Relaxed point defects in ZnAl2S4 (Fd-3m)

Each is one defect in a periodic cell, named by the atoms that it adds and removes. Nearby atoms may have rearranged, and its site needn't be the most stable one. Unless it was free, the lattice is the bulk crystal's, which may come from another functional.

P in place of one S atom (Al16PS31Zn8, charge +1), relaxed in r2SCAN:
56
Lattice="0 0 10.0165 0 -10.0165 0 10.0165 0 0" pbc="T T T"
Al 4.994 -10.011 0
S 7.399 -9.937 0.101
S 5.07 -7.592 0.142
S 2.464 -4.876 0.074
S 0.096 -2.701 0.195
Zn 1.272 -8.748 1.163
Zn 6.332 -3.72 1.183
S 5.056 -9.866 2.415
S 7.508 -7.623 2.393
S 0.415 -5.596 2.442
S 2.411 -2.547 2.412
Al 5.244 -7.441 2.505
Al 2.756 -4.854 2.491
Al 0.041 -2.23 2.498
Al 7.485 -0.016 2.502
S 9.9 -10.002 2.603
P 2.013 -7.114 2.609
S 5.048 -5.066 2.601
S 7.654 -2.429 2.594
Zn 3.755 -1.193 3.813
Zn 8.71 -6.321 3.888
S 4.826 -7.398 4.819
S 2.643 -5.019 4.929
S 9.923 -2.445 4.861
S 7.586 -0.105 4.902
Al 2.371 -7.425 5.005
Al 7.51 -2.5 5.011
Al 9.993 -0.025 5.046
S 2.368 -9.875 5.084
Al 5.016 -4.991 5.054
S 7.42 -4.905 5.123
S 5.115 -2.582 5.1
S 10.008 -7.656 5.213
Zn 6.197 -8.763 6.194
Zn 1.259 -3.747 6.262
S 0.08 -9.997 7.442
S 2.398 -7.591 7.407
S 5.126 -4.909 7.446
S 7.433 -2.602 7.428
Al 2.497 -9.999 7.49
Al 9.96 -7.566 7.515
Al 7.535 -5.007 7.538
Al 5.016 -2.488 7.511
S 7.528 -7.423 7.584
S 9.937 -5.11 7.598
S 2.596 -2.391 7.588
S 4.903 -0.073 7.599
Zn 3.759 -6.261 8.754
Zn 8.765 -1.307 8.827
S 9.882 -7.497 9.823
S 4.919 -2.394 9.922
S 2.589 -0.1 9.904
Al 7.488 -7.532 9.969
Al 0.089 -5.133 9.974
S 7.677 -5.133 9.959
Al 2.507 -2.495 9.976

P in place of one S atom (Al16PS31Zn8, charge +3), loosely relaxed in r2SCAN:
56
Lattice="0 0 10.0165 0 -10.0165 0 10.0165 0 0" pbc="T T T"
S 2.282 -5.114 0.037
Al 2.485 -2.434 0.036
Al 5.001 -0.04 0.02
S 7.395 -9.967 0.091
S 0.108 -2.648 0.109
S 5.054 -7.636 0.192
Zn 1.11 -8.695 1.111
Zn 6.331 -3.694 1.194
P 1.842 -6.208 1.833
S 0.031 -5.136 2.267
S 5.116 -9.914 2.427
S 7.573 -7.67 2.381
S 2.443 -2.539 2.444
Al 5.343 -7.55 2.547
Al 0.037 -2.422 2.482
Al 7.555 -0.053 2.486
S 7.672 -2.454 2.598
S 9.984 -0.059 2.581
S 5.139 -5.143 2.653
Al 3 -4.621 2.991
Zn 8.749 -6.341 3.841
Zn 3.834 -1.184 3.84
S 4.846 -7.459 4.848
S 9.95 -2.441 4.865
S 7.634 -0.116 4.885
Al 7.531 -2.508 5.026
Al 0.022 -0.036 5.002
S 2.43 -9.914 5.122
S 0.195 -7.635 5.058
S 2.653 -5.146 5.122
Al 5.118 -5.049 5.111
S 7.465 -4.934 5.114
S 5.118 -2.633 5.115
Al 2.546 -7.55 5.347
Zn 6.236 -8.858 6.222
Zn 1.2 -3.699 6.315
S 0.096 -9.964 7.393
S 7.428 -2.611 7.425
Al 9.936 -7.57 7.453
S 7.531 -7.454 7.53
S 9.88 -5.136 7.524
Al 7.496 -5.026 7.495
S 5.114 -4.942 7.459
Al 5.027 -2.509 7.531
S 2.384 -7.664 7.58
Al 2.49 -0.053 7.564
S 4.89 -0.113 7.629
S 2.596 -2.465 7.671
Zn 3.835 -6.329 8.762
Zn 8.765 -1.253 8.762
S 9.781 -7.445 9.785
Al 9.837 -5.015 9.841
Al 7.447 -7.574 9.933
S 7.521 -5.143 9.878
S 4.869 -2.442 9.949
S 2.578 -0.066 9.986

P in place of one S atom (Al16PS31Zn8, atomic moments summing to 0.5 μB), relaxed in r2SCAN:
56
Lattice="0 0 10.0165 0 -10.0165 0 10.0165 0 0" pbc="T T T"
Al 0.002 -5.04 0.009
Al 2.504 -2.519 0.005
S 7.418 -9.944 0.093
S 5.124 -7.628 0.06
S 2.413 -4.963 0.135
S 0.098 -2.624 0.091
Zn 1.254 -8.777 1.249
Zn 6.26 -3.766 1.255
S 5.127 -9.972 2.402
S 7.424 -7.622 2.413
S 0.103 -4.93 2.421
S 2.407 -2.599 2.415
P 2.634 -7.501 2.546
Al 5.017 -7.546 2.483
Al 10.009 -2.52 2.505
Al 7.515 -0.026 2.502
S 4.916 -5.106 2.614
Al 2.508 -4.973 2.587
S 7.609 -2.437 2.607
S 9.908 -0.119 2.59
Zn 8.764 -6.265 3.759
Zn 3.759 -1.257 3.758
S 4.911 -7.417 4.925
S 9.926 -2.418 4.918
S 7.608 -0.102 4.919
S 2.614 -5.072 4.964
Al 5.032 -5.016 5.017
Al 7.518 -2.512 5.016
Al 0.002 -0.008 4.995
S 2.413 -9.906 5.074
S 0.095 -7.611 5.105
Al 2.498 -7.45 5.062
S 7.433 -4.922 5.114
S 5.109 -2.604 5.106
Zn 6.259 -8.771 6.26
Zn 1.245 -3.755 6.274
S 0.103 -9.941 7.408
S 2.409 -7.617 7.44
S 5.116 -4.925 7.426
S 7.427 -2.611 7.425
Al 10.009 -7.529 7.513
Al 7.522 -5.02 7.524
Al 5.015 -2.519 7.513
Al 2.508 -0.012 7.515
S 7.609 -7.429 7.6
S 9.931 -5.115 7.615
S 2.6 -2.428 7.606
S 4.914 -0.11 7.6
Zn 3.762 -6.261 8.771
Zn 8.765 -1.256 8.767
S 9.905 -7.443 9.912
S 7.607 -5.117 9.934
S 4.911 -2.433 9.922
S 2.593 -0.127 9.908
Al 7.512 -7.534 10.011
Al 5.004 -0.02 10.014

P in place of one S atom (Al16PS31Zn8, charge +2, atomic moments summing to 0.5 μB), relaxed in r2SCAN:
56
Lattice="0 0 10.0165 0 -10.0165 0 10.0165 0 0" pbc="T T T"
S 7.403 -9.937 0.099
S 2.462 -4.919 0.143
S 5.067 -7.6 0.151
S 0.102 -2.71 0.189
Zn 1.214 -8.798 1.078
Zn 6.32 -3.754 1.184
S 5.069 -9.87 2.414
S 7.543 -7.618 2.384
S 0.419 -5.577 2.439
S 2.39 -2.485 2.418
Al 5.299 -7.48 2.517
Al 0.014 -2.218 2.488
Al 7.48 -0.022 2.498
S 9.892 -9.993 2.594
P 1.853 -7.174 2.605
S 4.979 -5.109 2.601
Al 2.709 -4.729 2.573
S 7.638 -2.44 2.591
Zn 3.776 -1.183 3.825
Zn 8.692 -6.328 3.91
S 4.854 -7.401 4.828
S 2.642 -5.023 4.939
S 9.929 -2.44 4.851
S 7.597 -0.094 4.898
Al 7.512 -2.487 5.014
Al 10 -0.03 5.043
S 2.384 -9.846 5.066
Al 2.463 -7.41 5.091
Al 5.031 -4.988 5.06
S 7.424 -4.896 5.114
S 5.116 -2.583 5.099
S 0.054 -7.65 5.17
Zn 6.213 -8.775 6.214
Zn 1.253 -3.728 6.266
S 0.09 -9.985 7.429
S 2.405 -7.59 7.437
S 5.122 -4.913 7.446
S 7.438 -2.6 7.426
Al 2.503 -10.004 7.49
Al 9.973 -7.559 7.501
Al 7.53 -5.001 7.532
Al 5.022 -2.493 7.515
S 7.546 -7.417 7.562
S 9.939 -5.11 7.577
S 2.599 -2.403 7.595
S 4.904 -0.081 7.6
Zn 3.767 -6.255 8.767
Zn 8.766 -1.3 8.818
S 9.866 -7.484 9.804
Al 7.48 -7.537 9.946
Al 0.076 -5.124 9.934
S 7.673 -5.139 9.948
S 4.916 -2.407 9.932
S 2.598 -0.108 9.895
Al 2.513 -2.5 9.982
Al 5.006 -0.004 10.01

P in place of one S atom (Al32PS63Zn16, charge -1), relaxed in r2SCAN:
112
Lattice="10.0165 -10.0165 0 10.0165 0 10.0165 0 -10.0165 10.0165" pbc="T T T"
S 7.415 -7.608 2.408
S 2.407 -2.6 2.408
Al 10.012 -12.513 2.505
Al 7.519 -10.02 2.504
S 9.91 -10.122 2.59
S 4.911 -5.104 2.596
Zn 8.778 -6.261 3.747
Zn 3.755 -1.238 3.748
S 9.921 -12.429 4.915
S 7.604 -10.11 4.915
S 4.914 -7.421 4.913
S 2.595 -5.101 4.914
Al 7.511 -12.52 5.008
Al 10.022 -10.01 4.996
Al 5.008 -5.008 5.008
S 12.424 -9.949 5.12
S 10.084 -7.608 5.12
S 7.417 -4.916 5.101
S 5.101 -2.599 5.101
Zn 11.263 -13.768 6.269
Zn 6.263 -8.768 6.269
S 7.418 -12.613 7.418
S 10.108 -9.924 7.416
S 2.407 -7.608 7.417
S 12.42 -7.612 7.401
S 5.103 -4.913 7.415
S 7.415 -2.6 7.416
Al 10.012 -17.527 7.518
Al 7.511 -15.023 7.51
Al 5.01 -12.521 7.51
Al 15.022 -12.52 7.513
Al 2.505 -10.02 7.519
Al 12.518 -10.017 7.504
Al 10.015 -7.514 7.504
Al 7.513 -5.01 7.513
S 9.918 -15.118 7.603
S 12.617 -12.425 7.606
S 4.914 -10.114 7.603
S 14.932 -10.113 7.607
S 7.608 -7.415 7.606
S 9.919 -5.099 7.607
Zn 13.765 -6.267 8.739
Zn 8.766 -11.266 8.757
Zn 3.756 -6.261 8.771
Zn 8.765 -1.252 8.757
S 9.912 -17.442 9.911
S 7.602 -15.115 9.919
S 4.917 -12.43 9.919
S 14.935 -12.427 9.921
S 2.59 -10.119 9.912
S 12.613 -10.109 9.921
S 9.922 -7.419 9.921
S 7.604 -5.097 9.922
Al 7.518 -17.527 10.012
Al 10.021 -15.035 10.019
Al 2.505 -12.513 10.012
Al 12.517 -12.527 10.015
Al 4.997 -10.012 10.019
Al 15.024 -10.019 10.013
Al 7.505 -7.515 10.015
Al 10.013 -5.008 10.014
S 12.423 -14.913 10.083
S 10.105 -12.613 10.105
S 7.419 -9.928 10.105
S 17.434 -9.926 10.106
S 5.12 -7.61 10.084
S 15.115 -7.605 10.105
S 12.427 -4.917 10.105
S 10.107 -2.599 10.107
Zn 11.313 -18.735 11.32
Zn 6.263 -13.769 11.27
Zn 16.276 -13.771 11.289
Zn 11.263 -8.768 11.269
S 10.085 -14.91 12.419
S 12.419 -12.631 12.421
S 5.123 -9.947 12.419
S 15.119 -9.924 12.425
S 7.4 -7.612 12.421
S 10.108 -4.914 12.425
Al 14.968 -17.53 12.522
Al 12.52 -15.08 12.519
Al 10.015 -12.527 12.517
Al 7.505 -10.017 12.517
Al 15.026 -7.515 12.516
Al 12.517 -5.006 12.517
P 12.62 -17.429 12.618
S 14.957 -15.091 12.625
S 7.608 -12.425 12.616
S 17.627 -12.422 12.616
S 9.919 -10.113 12.614
S 12.614 -7.418 12.613
Zn 13.766 -11.286 13.758
Zn 8.746 -6.267 13.758
S 9.922 -12.427 14.934
S 7.605 -10.109 14.934
Al 12.521 -17.527 14.968
S 14.962 -17.425 14.961
S 12.624 -15.086 14.961
Al 15.02 -15.028 15.02
Al 7.513 -12.519 15.023
Al 10.014 -10.018 15.024
Al 12.517 -7.515 15.025
S 17.442 -14.927 15.121
S 15.122 -12.606 15.121
S 12.427 -9.928 15.116
S 10.105 -7.604 15.116
Zn 16.277 -18.767 16.284
Zn 11.28 -13.771 16.284
S 15.124 -14.925 17.439
S 10.11 -9.923 17.431
S 17.626 -17.431 17.625
S 12.618 -12.423 17.625
